Relaxed surfaces of BiSiS3 (R-3)

Miller indices refer to the conventional cell with roughly a = 6.6 Å, c = 19.3 Å. A slab's termination, or an adsorbate's site, needn't be the most stable one. Unless it was free, the lattice is the bulk crystal's, which may come from another functional.

A (0001) slab (4 Bi, 12 S and 4 Si atoms), relaxed in r2SCAN+rVV10:
20
Lattice="6.5251 0 0 -3.2626 5.6509 0 0 0 24.5972" pbc="T T F"
S -1.019 1.771 7.218
S 2.239 3.883 7.218
S -1.219 5.648 7.218
Si 0 0 7.861
Bi 3.263 1.884 8.994
Bi 0 3.767 8.985
Si 0 0 10.138
S 4.476 0.004 10.766
S 1.028 1.773 10.766
S 4.284 3.874 10.766
S -1.028 1.994 13.831
S 2.049 3.764 13.831
S -1.021 5.544 13.831
Si 0 3.767 14.46
Bi 0 0 15.612
Bi 3.263 1.884 15.604
Si 0 3.767 16.736
S 1.019 1.996 17.379
S -2.043 3.77 17.379
S 1.024 5.536 17.379
